Relaxed structures from a DFT study of Cl at the Σ13 (320)[001] symmetric tilt grain boundary in fcc Cu

They can include metastable forms and reference structures, such as a clean host or a free molecule. Learned potentials proposed many of the starting structures, and made any amorphous part.

A periodic cell (ClCu149), relaxed in r2SCAN with the first 24 atoms held:
150
Lattice="5.3635 6.4461 0 -5.3635 6.4461 0 0 0 25.2424" pbc="T T T"
Cu -1.787 2.502 0
Cu 1.788 2.502 0
Cu -3.575 6.273 0
Cu 0 6.273 0
Cu 3.576 6.273 0
Cu 0 8.948 0
Cu -1.787 4.928 1.133
Cu 1.788 4.928 1.133
Cu 0 11.374 1.133
Cu 0 1.008 1.271
Cu -1.787 7.453 1.271
Cu 1.788 7.454 1.271
Cu 0 3.432 1.736
Cu -1.787 9.878 1.736
Cu 1.788 9.878 1.736
Cu 0 3.432 23.506
Cu -1.787 9.878 23.506
Cu 1.788 9.878 23.506
Cu 0 1.008 23.971
Cu -1.787 7.453 23.971
Cu 1.788 7.454 23.971
Cu -1.787 4.928 24.109
Cu 1.788 4.928 24.109
Cu 0 11.374 24.109
Cu -3.575 5.949 2.444
Cu 0.001 5.948 2.446
Cu 3.575 5.948 2.444
Cu -3.575 8.446 2.705
Cu 0 8.444 2.706
Cu 3.575 8.447 2.707
Cu -1.785 4.418 3.431
Cu 1.786 4.418 3.431
Cu 0 10.865 3.424
Cu 0 0.501 3.798
Cu -1.788 6.946 3.804
Cu 1.788 6.945 3.804
Cu 0 2.948 4.271
Cu -1.788 9.393 4.267
Cu 1.788 9.393 4.268
Cu -3.57 5.426 4.864
Cu 0 5.427 4.872
Cu 3.57 5.426 4.864
Cu -3.577 7.923 5.239
Cu -0.001 7.919 5.243
Cu 3.576 7.922 5.239
Cu -1.785 3.931 5.844
Cu 1.785 3.931 5.843
Cu 0 10.379 5.817
Cu -1.786 6.417 6.29
Cu 1.785 6.415 6.291
Cu -0.001 12.858 6.271
Cu 0 2.457 6.743
Cu -1.789 8.904 6.73
Cu 1.789 8.903 6.73
Cu -3.579 4.911 7.327
Cu -0.001 4.911 7.346
Cu 3.58 4.912 7.327
Cu -3.591 7.402 7.695
Cu -0.001 7.409 7.721
Cu 3.589 7.399 7.697
Cu -1.784 3.437 8.313
Cu 1.785 3.438 8.312
Cu 0 9.876 8.273
Cu -1.793 5.893 8.775
Cu 1.793 5.894 8.776
Cu 0 12.342 8.769
Cu -1.809 8.399 9.125
Cu 1.808 8.399 9.125
Cu 0 1.964 9.159
Cu -3.564 4.416 9.814
Cu 3.563 4.416 9.813
Cu 0 4.371 9.889
Cu -0.001 6.832 10.131
Cu -3.567 6.918 10.157
Cu 3.566 6.918 10.158
Cu -1.808 2.98 10.847
Cu 1.807 2.979 10.845
Cu -1.792 5.397 11.338
Cu 1.792 5.396 11.337
Cu 0.002 11.997 11.292
Cu -0.001 1.533 11.49
Cu -1.757 7.906 11.453
Cu 1.757 7.905 11.453
Cl 0 9.693 11.634
Cu -0.004 3.882 12.621
Cu 0 6.533 12.624
Cu -3.557 6.607 12.631
Cu 3.558 6.601 12.631
Cu -2.007 10.397 12.786
Cu 2.008 10.398 12.786
Cu -0.001 1.474 13.762
Cu -1.801 7.946 13.766
Cu 1.804 7.944 13.767
Cu -1.756 5.433 13.938
Cu 1.755 5.432 13.936
Cu 0.001 11.889 13.948
Cu -1.748 2.982 14.43
Cu 1.75 2.98 14.43
Cu 0.001 9.428 14.518
Cu -3.575 6.913 15.097
Cu 0.002 6.925 15.079
Cu 3.576 6.911 15.098
Cu -3.559 4.431 15.383
Cu 0 4.435 15.403
Cu 3.559 4.429 15.382
Cu 0 1.991 16.083
Cu -1.795 8.444 16.082
Cu 1.797 8.444 16.083
Cu -1.781 5.925 16.474
Cu 1.782 5.924 16.472
Cu 0.001 12.356 16.473
Cu -1.783 3.467 16.947
Cu 1.782 3.466 16.947
Cu 0 9.916 16.961
Cu -3.577 7.428 17.527
Cu 0.001 7.435 17.526
Cu 3.578 7.428 17.528
Cu -3.569 4.936 17.913
Cu -0.001 4.939 17.919
Cu 3.57 4.936 17.912
Cu 0 2.476 18.502
Cu -1.79 8.921 18.501
Cu 1.792 8.921 18.502
Cu -1.787 6.438 18.956
Cu 1.787 6.438 18.955
Cu 0 12.883 18.954
Cu -1.786 3.948 19.408
Cu 1.786 3.948 19.407
Cu 0.001 10.394 19.408
Cu -3.575 7.937 19.999
Cu 0.001 7.936 20.001
Cu 3.577 7.937 19.998
Cu -3.576 5.442 20.374
Cu 0 5.443 20.378
Cu 3.576 5.442 20.374
Cu 0.001 2.958 20.974
Cu -1.787 9.405 20.972
Cu 1.789 9.404 20.972
Cu 0 0.51 21.439
Cu -1.789 6.956 21.44
Cu 1.789 6.955 21.44
Cu -1.788 4.427 21.813
Cu 1.788 4.427 21.813
Cu 0.001 10.873 21.813
Cu -3.575 8.451 22.535
Cu 0.001 8.451 22.536
Cu 3.575 8.45 22.534
Cu -3.576 5.953 22.799
Cu 0 5.954 22.799
Cu 3.576 5.952 22.799

A periodic cell (ClCu149), relaxed in r2SCAN with the first 24 atoms held:
150
Lattice="5.3635 6.4461 0 -5.3635 6.4461 0 0 0 25.2424" pbc="T T T"
Cu -1.787 2.502 0
Cu 1.788 2.502 0
Cu -3.575 6.273 0
Cu 0 6.273 0
Cu 3.576 6.273 0
Cu 0 8.948 0
Cu -1.787 4.928 1.133
Cu 1.788 4.928 1.133
Cu 0 11.374 1.133
Cu 0 1.008 1.271
Cu -1.787 7.453 1.271
Cu 1.788 7.454 1.271
Cu 0 3.432 1.736
Cu -1.787 9.878 1.736
Cu 1.788 9.878 1.736
Cu 0 3.432 23.506
Cu -1.787 9.878 23.506
Cu 1.788 9.878 23.506
Cu 0 1.008 23.971
Cu -1.787 7.453 23.971
Cu 1.788 7.454 23.971
Cu -1.787 4.928 24.109
Cu 1.788 4.928 24.109
Cu 0 11.374 24.109
Cu -3.575 5.955 2.444
Cu 0 5.953 2.444
Cu 3.575 5.953 2.445
Cu 3.576 8.45 2.712
Cu -3.575 8.45 2.71
Cu 0 8.45 2.71
Cu -1.788 4.427 3.43
Cu 1.788 4.426 3.432
Cu 0 10.873 3.43
Cu -0.002 0.508 3.808
Cu -1.785 6.955 3.808
Cu 1.787 6.955 3.807
Cu -0.001 2.956 4.273
Cu -1.787 9.403 4.273
Cu 1.787 9.402 4.276
Cu -3.575 5.443 4.865
Cu 0.003 5.441 4.869
Cu 3.573 5.44 4.868
Cu -3.575 7.933 5.249
Cu 0 7.933 5.255
Cu 3.575 7.933 5.255
Cu -1.784 3.944 5.833
Cu 1.788 3.942 5.84
Cu -0.004 10.392 5.832
Cu -1.784 6.432 6.297
Cu 1.787 6.435 6.296
Cu -0.005 12.878 6.297
Cu 0.001 2.469 6.747
Cu -1.789 8.916 6.746
Cu 1.788 8.92 6.747
Cu -3.576 4.937 7.313
Cu 0.009 4.932 7.328
Cu 3.566 4.932 7.329
Cu -3.577 7.421 7.721
Cu -0.001 7.425 7.739
Cu 3.575 7.424 7.738
Cu -1.781 3.469 8.289
Cu 1.787 3.456 8.31
Cu -0.007 9.914 8.287
Cu -1.778 5.917 8.782
Cu 1.787 5.911 8.798
Cu -0.012 12.361 8.782
Cu 0.012 1.988 9.173
Cu -1.801 8.434 9.171
Cu 1.788 8.415 9.15
Cu -3.576 4.474 9.787
Cu 0.037 4.445 9.874
Cu 3.538 4.447 9.872
Cu -3.577 6.915 10.164
Cu 0.005 6.892 10.179
Cu 3.571 6.894 10.18
Cu -1.674 3.032 10.734
Cu -0.117 9.479 10.732
Cu 1.789 2.956 10.879
Cu -1.819 5.416 11.337
Cu 0.03 11.863 11.336
Cu 1.787 5.37 11.367
Cu -0.008 1.471 11.495
Cu -1.782 7.915 11.493
Cl 1.784 8.62 11.709
Cu -0.027 3.874 12.641
Cu -0.036 6.457 12.639
Cu 3.612 6.456 12.64
Cu -1.76 10.321 12.637
Cu -3.576 6.668 12.651
Cu 1.788 10.634 12.834
Cu -0.054 1.503 13.766
Cu 1.788 7.787 13.769
Cu -1.733 7.949 13.765
Cu 1.788 5.329 13.901
Cu -1.787 5.428 13.967
Cu 0 11.873 13.966
Cu 1.788 2.934 14.368
Cu -1.823 2.984 14.451
Cu 0.036 9.429 14.45
Cu -3.575 6.929 15.098
Cu -0.002 6.882 15.096
Cu 3.578 6.881 15.098
Cu -3.575 4.435 15.426
Cu 0.002 4.384 15.371
Cu 3.573 4.383 15.367
Cu -0.01 1.97 16.085
Cu -1.779 8.416 16.084
Cu 1.789 8.42 16.063
Cu -1.784 5.904 16.483
Cu 1.788 5.889 16.453
Cu -0.003 12.351 16.483
Cu 1.788 3.436 16.918
Cu -1.79 3.447 16.952
Cu 0.003 9.892 16.952
Cu -3.575 7.413 17.531
Cu 0.008 7.412 17.53
Cu 3.568 7.413 17.531
Cu -3.577 4.924 17.922
Cu 0.006 4.918 17.901
Cu 3.569 4.918 17.899
Cu 0 2.46 18.498
Cu -1.787 8.906 18.498
Cu 1.788 8.907 18.497
Cu 1.787 6.421 18.948
Cu -1.784 6.424 18.959
Cu -0.003 12.871 18.959
Cu -1.784 3.938 19.405
Cu 1.788 3.933 19.396
Cu -0.004 10.384 19.405
Cu -3.575 7.926 20
Cu 0.001 7.926 20
Cu 3.576 7.926 20
Cu -3.576 5.433 20.377
Cu 0.003 5.431 20.372
Cu 3.572 5.431 20.371
Cu 0.001 2.95 20.971
Cu -1.788 9.396 20.97
Cu 1.788 9.399 20.966
Cu 0 0.504 21.441
Cu -1.788 6.949 21.441
Cu 1.788 6.95 21.437
Cu -1.786 4.422 21.812
Cu 1.788 4.42 21.809
Cu -0.002 10.868 21.812
Cu -3.575 8.447 22.534
Cu 0.001 8.449 22.534
Cu 3.574 8.448 22.534
Cu -3.575 5.949 22.8
Cu 0.001 5.95 22.797
Cu 3.575 5.951 22.797

A periodic cell (ClCu149), relaxed in r2SCAN with the first 24 atoms held:
150
Lattice="5.3635 6.4461 0 -5.3635 6.4461 0 0 0 25.2424" pbc="T T T"
Cu -1.787 2.502 0
Cu 1.788 2.502 0
Cu -3.575 6.273 0
Cu 0 6.273 0
Cu 3.576 6.273 0
Cu 0 8.948 0
Cu -1.787 4.928 1.133
Cu 1.788 4.928 1.133
Cu 0 11.374 1.133
Cu 0 1.008 1.271
Cu -1.787 7.453 1.271
Cu 1.788 7.454 1.271
Cu 0 3.432 1.736
Cu -1.787 9.878 1.736
Cu 1.788 9.878 1.736
Cu 0 3.432 23.506
Cu -1.787 9.878 23.506
Cu 1.788 9.878 23.506
Cu 0 1.008 23.971
Cu -1.787 7.453 23.971
Cu 1.788 7.454 23.971
Cu -1.787 4.928 24.109
Cu 1.788 4.928 24.109
Cu 0 11.374 24.109
Cu -3.572 5.947 2.442
Cu 0 5.949 2.443
Cu 3.573 5.947 2.442
Cu -3.575 8.445 2.704
Cu 0 8.445 2.707
Cu 3.575 8.445 2.705
Cu -1.784 4.418 3.427
Cu 1.786 4.418 3.427
Cu 0.001 10.865 3.423
Cu 0 0.499 3.789
Cu -1.787 6.946 3.803
Cu 1.787 6.946 3.803
Cu 0 2.946 4.267
Cu -1.791 9.393 4.263
Cu 1.791 9.394 4.263
Cu -3.57 5.427 4.862
Cu 0.001 5.429 4.865
Cu 3.572 5.428 4.862
Cu -3.579 7.919 5.234
Cu -0.001 7.923 5.241
Cu 3.577 7.919 5.236
Cu -1.783 3.931 5.835
Cu 1.784 3.93 5.834
Cu 0 10.375 5.816
Cu -1.784 6.418 6.289
Cu 1.785 6.418 6.289
Cu 0 12.865 6.261
Cu 0 2.452 6.736
Cu -1.793 8.897 6.725
Cu 1.792 8.896 6.725
Cu -3.57 4.914 7.315
Cu 0 4.918 7.332
Cu 3.571 4.914 7.315
Cu -3.581 7.4 7.704
Cu -0.001 7.403 7.718
Cu 3.58 7.399 7.705
Cu -1.77 3.43 8.287
Cu 1.771 3.43 8.286
Cu -0.001 9.896 8.251
Cu 0 12.345 8.741
Cu -1.79 5.887 8.778
Cu 1.79 5.887 8.779
Cu -1.803 8.41 9.138
Cu 1.803 8.411 9.138
Cu 0 1.951 9.166
Cu -3.538 4.399 9.797
Cu 3.537 4.398 9.796
Cu 0.001 4.391 9.863
Cu -3.575 6.898 10.139
Cu 3.575 6.898 10.14
Cu 0 6.855 10.153
Cu -0.001 9.255 10.642
Cu -1.779 2.957 10.822
Cu 1.777 2.957 10.822
Cu -1.773 5.385 11.34
Cu 1.773 5.383 11.34
Cu -0.001 1.486 11.482
Cu -1.808 7.9 11.475
Cu 1.809 7.9 11.477
Cl 0.007 11.183 11.878
Cu -0.006 3.907 12.632
Cu -3.556 6.621 12.634
Cu 0 6.616 12.622
Cu 3.557 6.616 12.635
Cu -2.101 10.223 12.725
Cu 2.107 10.222 12.731
Cu -0.001 1.48 13.762
Cu -1.792 7.94 13.774
Cu 1.794 7.937 13.774
Cu -1.757 5.415 13.923
Cu 1.757 5.412 13.92
Cu 0 11.9 14.098
Cu -1.743 2.963 14.467
Cu 1.744 2.963 14.463
Cu 0.002 9.397 14.505
Cu -3.565 6.896 15.106
Cu 0.001 6.905 15.089
Cu 3.565 6.895 15.106
Cu -3.543 4.399 15.397
Cu 0.001 4.421 15.406
Cu 3.543 4.397 15.394
Cu 0.001 1.972 16.093
Cu -1.796 8.423 16.098
Cu 1.797 8.423 16.098
Cu -1.777 5.905 16.476
Cu 1.778 5.904 16.475
Cu 0.001 12.347 16.506
Cu -1.776 3.447 16.964
Cu 1.777 3.447 16.962
Cu 0 9.904 16.957
Cu -3.573 7.415 17.541
Cu 0 7.421 17.533
Cu 3.574 7.415 17.54
Cu -3.563 4.922 17.921
Cu 0 4.926 17.928
Cu 3.562 4.922 17.921
Cu 0 2.459 18.516
Cu -1.787 8.912 18.511
Cu 1.788 8.912 18.511
Cu -1.785 6.428 18.963
Cu 1.786 6.428 18.962
Cu 0 12.869 18.961
Cu -1.784 3.936 19.416
Cu 1.785 3.936 19.415
Cu 0 10.387 19.408
Cu -3.574 7.928 20.009
Cu 0.001 7.928 20.006
Cu 3.575 7.928 20.007
Cu -3.574 5.434 20.381
Cu 0 5.435 20.383
Cu 3.575 5.434 20.381
Cu 0.001 2.952 20.981
Cu -1.787 9.399 20.977
Cu 1.788 9.398 20.977
Cu 0.001 0.504 21.441
Cu -1.788 6.951 21.445
Cu 1.787 6.951 21.445
Cu -1.788 4.422 21.816
Cu 1.789 4.423 21.816
Cu 0.001 10.868 21.814
Cu -3.575 8.449 22.54
Cu 0.001 8.448 22.54
Cu 3.575 8.448 22.539
Cu -3.577 5.95 22.801
Cu 0.001 5.952 22.802
Cu 3.577 5.951 22.801

A periodic cell (ClCu150), relaxed in r2SCAN with the first 24 atoms held:
151
Lattice="5.3635 6.4461 0 -5.3635 6.4461 0 0 0 25.2424" pbc="T T T"
Cu -1.787 2.502 0
Cu 1.788 2.502 0
Cu -3.575 6.273 0
Cu 0 6.273 0
Cu 3.576 6.273 0
Cu 0 8.948 0
Cu -1.787 4.928 1.133
Cu 1.788 4.928 1.133
Cu 0 11.374 1.133
Cu 0 1.008 1.271
Cu -1.787 7.453 1.271
Cu 1.788 7.454 1.271
Cu 0 3.432 1.736
Cu -1.787 9.878 1.736
Cu 1.788 9.878 1.736
Cu 0 3.432 23.506
Cu -1.787 9.878 23.506
Cu 1.788 9.878 23.506
Cu 0 1.008 23.971
Cu -1.787 7.453 23.971
Cu 1.788 7.454 23.971
Cu -1.787 4.928 24.109
Cu 1.788 4.928 24.109
Cu 0 11.374 24.109
Cu -3.578 5.946 2.432
Cu 0.001 5.948 2.428
Cu 3.578 5.949 2.432
Cu -3.573 8.441 2.692
Cu -0.002 8.441 2.692
Cu 3.575 8.441 2.692
Cu -1.792 4.411 3.4
Cu 1.797 4.413 3.411
Cu -0.006 10.859 3.414
Cu 0.001 0.494 3.788
Cu -1.789 6.932 3.784
Cu 1.789 6.938 3.785
Cu 0.006 2.937 4.234
Cu -1.785 9.38 4.246
Cu 1.778 9.382 4.24
Cu -3.586 5.415 4.84
Cu 0.005 5.414 4.825
Cu 3.579 5.425 4.843
Cu -3.566 7.904 5.217
Cu -0.008 7.9 5.215
Cu 3.574 7.912 5.215
Cu -1.794 3.917 5.756
Cu 1.805 3.916 5.793
Cu -0.008 10.362 5.806
Cu -1.793 6.381 6.256
Cu 1.787 6.403 6.257
Cu 0 12.855 6.266
Cu 0.019 2.434 6.675
Cu -1.782 8.873 6.709
Cu 1.763 8.876 6.687
Cu 0.009 4.896 7.245
Cu -3.592 4.893 7.292
Cu 3.586 4.904 7.289
Cu -3.553 7.366 7.683
Cu -0.029 7.359 7.683
Cu 3.57 7.394 7.678
Cu -1.795 3.427 8.108
Cu 1.815 3.418 8.219
Cu -0.021 9.857 8.258
Cu 1.789 5.866 8.724
Cu 0.001 12.313 8.743
Cu -1.792 5.838 8.767
Cu 0.04 1.925 9.074
Cu -1.777 8.361 9.139
Cu 1.726 8.367 9.083
Cu 0.019 4.398 9.697
Cu 3.591 4.385 9.808
Cu 1.732 10.806 9.822
Cu -3.581 6.828 10.141
Cu 3.566 6.857 10.102
Cu 0.01 6.849 10.159
Cu -1.787 2.903 10.366
Cu 1.846 2.892 10.627
Cu -0.048 9.358 10.795
Cu 1.839 5.465 11.239
Cu -1.806 5.278 11.325
Cu -0.044 11.811 11.306
Cu -0.018 1.393 11.422
Cu -1.809 7.827 11.476
Cu 1.84 7.993 11.458
Cu -1.655 2.87 12.622
Cl 0.836 3.711 12.619
Cu -3.594 6.491 12.622
Cu 3.573 6.576 12.622
Cu 0.039 6.69 12.623
Cu -1.582 10.267 12.622
Cu 1.549 10.365 12.618
Cu -0.016 1.394 13.82
Cu -1.809 7.826 13.77
Cu 1.841 7.994 13.787
Cu -1.806 5.279 13.917
Cu -0.043 11.811 13.938
Cu 1.839 5.465 14.007
Cu -0.048 9.358 14.447
Cu 1.847 2.893 14.616
Cu -1.784 2.902 14.878
Cu -3.581 6.827 15.103
Cu 0.011 6.849 15.086
Cu 3.568 6.858 15.141
Cu 3.592 4.386 15.436
Cu 1.733 10.805 15.419
Cu 0.02 4.398 15.545
Cu -1.776 8.361 16.106
Cu 0.043 1.924 16.169
Cu 1.727 8.367 16.16
Cu -1.793 5.837 16.475
Cu 1.791 5.866 16.519
Cu 0.002 12.313 16.501
Cu 1.816 3.418 17.023
Cu -0.021 9.856 16.985
Cu -1.795 3.426 17.136
Cu -3.551 7.366 17.56
Cu -0.027 7.359 17.561
Cu 3.573 7.393 17.565
Cu -3.593 4.892 17.95
Cu 0.01 4.896 17.997
Cu 3.586 4.904 17.955
Cu -1.78 8.874 18.535
Cu 0.021 2.433 18.567
Cu 1.764 8.876 18.556
Cu -1.792 6.38 18.986
Cu 1.788 6.403 18.986
Cu 0.001 12.854 18.979
Cu 1.806 3.916 19.45
Cu -0.007 10.362 19.437
Cu -1.795 3.916 19.487
Cu -3.564 7.904 20.027
Cu -0.007 7.9 20.028
Cu 3.575 7.912 20.028
Cu -3.587 5.415 20.403
Cu 0.005 5.415 20.417
Cu 3.579 5.424 20.4
Cu 0.007 2.938 21.008
Cu -1.783 9.381 20.996
Cu 1.779 9.382 21.003
Cu 0.002 0.494 21.455
Cu -1.789 6.932 21.458
Cu 1.788 6.938 21.457
Cu -1.792 4.412 21.842
Cu 1.798 4.413 21.83
Cu -0.005 10.859 21.829
Cu -3.572 8.442 22.551
Cu -0.001 8.441 22.55
Cu 3.575 8.441 22.551
Cu -3.578 5.947 22.811
Cu 0.002 5.948 22.815
Cu 3.577 5.949 22.81

A periodic cell (ClCu149), relaxed in r2SCAN with the first 24 atoms held:
150
Lattice="5.3635 6.4461 0 -5.3635 6.4461 0 0 0 25.2424" pbc="T T T"
Cu -1.787 2.502 0
Cu 1.788 2.502 0
Cu -3.575 6.273 0
Cu 0 6.273 0
Cu 3.576 6.273 0
Cu 0 8.948 0
Cu -1.787 4.928 1.133
Cu 1.788 4.928 1.133
Cu 0 11.374 1.133
Cu 0 1.008 1.271
Cu -1.787 7.453 1.271
Cu 1.788 7.454 1.271
Cu 0 3.432 1.736
Cu -1.787 9.878 1.736
Cu 1.788 9.878 1.736
Cu 0 3.432 23.506
Cu -1.787 9.878 23.506
Cu 1.788 9.878 23.506
Cu 0 1.008 23.971
Cu -1.787 7.453 23.971
Cu 1.788 7.454 23.971
Cu -1.787 4.928 24.109
Cu 1.788 4.928 24.109
Cu 0 11.374 24.109
Cu 0.002 5.95 2.443
Cu -3.576 5.953 2.438
Cu 3.574 5.951 2.444
Cu -3.575 8.449 2.707
Cu -0.001 8.448 2.705
Cu 3.576 8.447 2.707
Cu -1.783 4.422 3.426
Cu 1.789 4.423 3.43
Cu -0.005 10.867 3.425
Cu 0 0.503 3.801
Cu -1.786 6.95 3.799
Cu 1.787 6.951 3.804
Cu 0.003 2.951 4.267
Cu -1.792 9.397 4.268
Cu 1.788 9.399 4.263
Cu -3.574 5.433 4.849
Cu 0.005 5.435 4.867
Cu 3.573 5.435 4.868
Cu -3.576 7.925 5.24
Cu -0.004 7.93 5.241
Cu 3.577 7.928 5.24
Cu -1.779 3.938 5.826
Cu 1.786 3.937 5.839
Cu -0.008 10.385 5.825
Cu -1.786 6.425 6.28
Cu 1.787 6.428 6.291
Cu 0 12.87 6.282
Cu 0.005 2.462 6.74
Cu -1.796 8.91 6.738
Cu 1.788 8.909 6.724
Cu -3.575 4.929 7.284
Cu 0.006 4.925 7.336
Cu 3.564 4.923 7.333
Cu -3.573 7.412 7.714
Cu -0.003 7.415 7.71
Cu 3.578 7.409 7.707
Cu 1.783 3.45 8.314
Cu -1.778 3.45 8.27
Cu -0.006 9.899 8.265
Cu -1.787 5.905 8.766
Cu 1.783 5.898 8.787
Cu -0.003 12.342 8.762
Cu 1.794 8.426 9.142
Cu 0.012 1.969 9.153
Cu -1.796 8.423 9.156
Cu -3.563 4.444 9.744
Cu 0.002 4.403 9.878
Cu 3.558 4.406 9.876
Cu -0.008 6.89 10.142
Cu 3.583 6.892 10.138
Cu -3.581 6.906 10.166
Cu -1.776 2.966 10.728
Cu -0.019 9.407 10.693
Cu 1.781 2.956 10.862
Cu -1.796 5.421 11.305
Cu 1.777 5.363 11.345
Cu -0.006 11.894 11.28
Cu 1.799 7.809 11.449
Cu -0.041 1.498 11.485
Cu -1.764 7.933 11.48
Cu -0.042 3.878 12.622
Cu -0.021 6.511 12.621
Cu 3.586 6.518 12.622
Cu -3.58 6.706 12.623
Cl 1.422 9.945 12.623
Cu -1.869 10.326 12.62
Cu -0.041 1.497 13.762
Cu 1.8 7.81 13.791
Cu -1.763 7.935 13.762
Cu -1.795 5.423 13.941
Cu 1.777 5.363 13.898
Cu -0.006 11.895 13.963
Cu 1.781 2.956 14.38
Cu -1.774 2.969 14.517
Cu -0.016 9.408 14.549
Cu -3.579 6.906 15.079
Cu -0.006 6.892 15.1
Cu 3.582 6.891 15.106
Cu 0.003 4.404 15.367
Cu 3.559 4.405 15.365
Cu -3.562 4.445 15.499
Cu 0.012 1.969 16.093
Cu -1.794 8.422 16.086
Cu 1.796 8.426 16.1
Cu -1.785 5.905 16.478
Cu 1.784 5.898 16.457
Cu -0.003 12.343 16.482
Cu 1.784 3.449 16.928
Cu -1.778 3.451 16.973
Cu -0.005 9.899 16.977
Cu -3.571 7.412 17.529
Cu 0 7.413 17.534
Cu 3.579 7.41 17.536
Cu 0.006 4.924 17.908
Cu 3.563 4.922 17.909
Cu -3.574 4.929 17.959
Cu 0.006 2.461 18.505
Cu -1.795 8.909 18.504
Cu 1.789 8.909 18.517
Cu -1.785 6.425 18.963
Cu 1.787 6.428 18.953
Cu 0.001 12.87 18.96
Cu -1.778 3.938 19.416
Cu 1.785 3.936 19.404
Cu -0.008 10.385 19.417
Cu -3.575 7.925 20.003
Cu -0.002 7.93 20.002
Cu 3.579 7.929 20.004
Cu -3.574 5.433 20.393
Cu 0.004 5.435 20.376
Cu 3.572 5.435 20.374
Cu 0.004 2.951 20.976
Cu -1.791 9.397 20.975
Cu 1.788 9.4 20.979
Cu 0 0.503 21.442
Cu -1.787 6.95 21.443
Cu 1.788 6.951 21.438
Cu -1.783 4.422 21.817
Cu 1.789 4.423 21.813
Cu -0.004 10.869 21.816
Cu -3.575 8.448 22.537
Cu 0 8.448 22.536
Cu 3.576 8.448 22.536
Cu -3.575 5.952 22.804
Cu 0.002 5.951 22.799
Cu 3.574 5.952 22.799

A slab (ClCu150), relaxed in r2SCAN with the first 24 atoms held:
151
Lattice="5.3635 6.4461 0 -5.3635 6.4461 0 0 0 37.28" pbc="T T F"
Cu 0.001 3.443 16.398
Cu -1.787 9.889 16.398
Cu 1.788 9.889 16.398
Cu 0.001 1.024 16.873
Cu -1.787 7.47 16.873
Cu 1.788 7.47 16.873
Cu -1.787 4.942 17.011
Cu 1.788 4.942 17.011
Cu 0.001 11.388 17.011
Cu -1.787 2.52 18.138
Cu 1.788 2.519 18.138
Cu -3.575 6.287 18.144
Cu 0.001 6.287 18.144
Cu 3.576 6.287 18.144
Cu 0.001 8.966 18.138
Cu -1.787 4.937 19.281
Cu 1.788 4.937 19.281
Cu 0.001 11.383 19.281
Cu 0.001 1.023 19.424
Cu -1.787 7.469 19.424
Cu 1.788 7.469 19.424
Cu 0.001 3.444 19.907
Cu -1.787 9.89 19.907
Cu 1.788 9.89 19.907
Cl 1.791 2.154 5.048
Cu 0.034 1.467 6.42
Cu -1.818 7.912 6.42
Cu 1.79 7.985 6.514
Cu -1.792 5.453 6.964
Cu 1.789 5.541 6.952
Cu 0.007 11.899 6.963
Cu 1.789 3.048 7.342
Cu -1.758 2.978 7.371
Cu -0.026 9.425 7.37
Cu -0.037 6.969 7.8
Cu 3.616 6.969 7.8
Cu -3.574 6.914 7.908
Cu -3.574 4.426 8.287
Cu 0.009 4.474 8.305
Cu 3.57 4.475 8.305
Cu 0.014 1.999 8.842
Cu -1.799 8.445 8.841
Cu 1.79 8.444 8.871
Cu 1.789 5.98 9.342
Cu -1.778 5.959 9.357
Cu -0.006 12.405 9.357
Cu -1.779 3.481 9.829
Cu 1.789 3.478 9.799
Cu -0.006 9.927 9.828
Cu -0.002 7.45 10.349
Cu 3.58 7.45 10.349
Cu -3.575 7.454 10.364
Cu -3.575 4.961 10.799
Cu 0.008 4.968 10.803
Cu 3.57 4.968 10.803
Cu 0.001 2.486 11.331
Cu -1.787 8.932 11.331
Cu 1.789 8.933 11.332
Cu 0.001 0.014 11.826
Cu -1.787 6.46 11.826
Cu 1.789 6.46 11.829
Cu -1.785 3.964 12.285
Cu 1.788 3.963 12.271
Cu -0.002 10.41 12.284
Cu -3.575 7.952 12.857
Cu 0.001 7.951 12.851
Cu 3.576 7.951 12.851
Cu -3.575 5.46 13.262
Cu 0 5.462 13.264
Cu 3.578 5.462 13.264
Cu 0.002 2.972 13.833
Cu -1.788 9.418 13.833
Cu 1.789 9.419 13.831
Cu 0.001 0.527 14.32
Cu -1.786 6.973 14.32
Cu 1.789 6.973 14.323
Cu -1.787 4.439 14.704
Cu 1.789 4.44 14.698
Cu 0.001 10.886 14.704
Cu -3.575 8.464 15.413
Cu 0.001 8.464 15.41
Cu 3.576 8.464 15.41
Cu -3.575 5.968 15.693
Cu 0 5.968 15.694
Cu 3.576 5.968 15.694
Cu -3.575 5.969 20.597
Cu 0.001 5.969 20.596
Cu 3.576 5.969 20.596
Cu -3.575 8.464 20.885
Cu 0.001 8.464 20.883
Cu 3.576 8.464 20.883
Cu -1.787 4.443 21.593
Cu 1.789 4.444 21.594
Cu 0.001 10.89 21.593
Cu 0.001 0.529 21.971
Cu -1.787 6.975 21.971
Cu 1.789 6.975 21.972
Cu 0.001 2.975 22.46
Cu -1.787 9.421 22.46
Cu 1.789 9.421 22.46
Cu -3.574 5.465 23.028
Cu 0.001 5.465 23.028
Cu 3.577 5.465 23.028
Cu -3.574 7.954 23.444
Cu 0.002 7.954 23.443
Cu 3.577 7.954 23.443
Cu -1.786 3.967 24.016
Cu 1.789 3.967 24.016
Cu 0.001 10.413 24.016
Cu 0.001 0.017 24.468
Cu -1.787 6.463 24.468
Cu 1.789 6.463 24.469
Cu 0.001 2.49 24.96
Cu -1.787 8.936 24.959
Cu 1.789 8.936 24.96
Cu -3.575 4.968 25.486
Cu 0.001 4.968 25.487
Cu 3.577 4.968 25.487
Cu -3.574 7.456 25.946
Cu 0.001 7.456 25.945
Cu 3.577 7.456 25.945
Cu -1.787 3.48 26.482
Cu 1.789 3.48 26.483
Cu 0.001 9.926 26.482
Cu -1.786 5.965 26.952
Cu 1.79 5.965 26.953
Cu 0.002 12.411 26.953
Cu 0.002 2.007 27.442
Cu -1.786 8.453 27.442
Cu 1.79 8.453 27.442
Cu -3.574 4.477 27.949
Cu 0.002 4.477 27.949
Cu 3.578 4.477 27.95
Cu -3.574 6.975 28.415
Cu 0.002 6.974 28.415
Cu 3.578 6.975 28.415
Cu -1.786 2.978 28.999
Cu 1.79 2.977 29
Cu 0.002 9.423 28.999
Cu -1.786 5.463 29.463
Cu 1.79 5.463 29.463
Cu 0.002 11.909 29.463
Cu 0.002 1.511 29.916
Cu -1.786 7.957 29.916
Cu 1.79 7.957 29.915
Cu 0.003 3.993 30.351
Cu -1.785 10.439 30.352
Cu 1.79 10.439 30.351
Cu -3.574 6.472 30.771
Cu 0.003 6.472 30.771
Cu 3.578 6.472 30.772
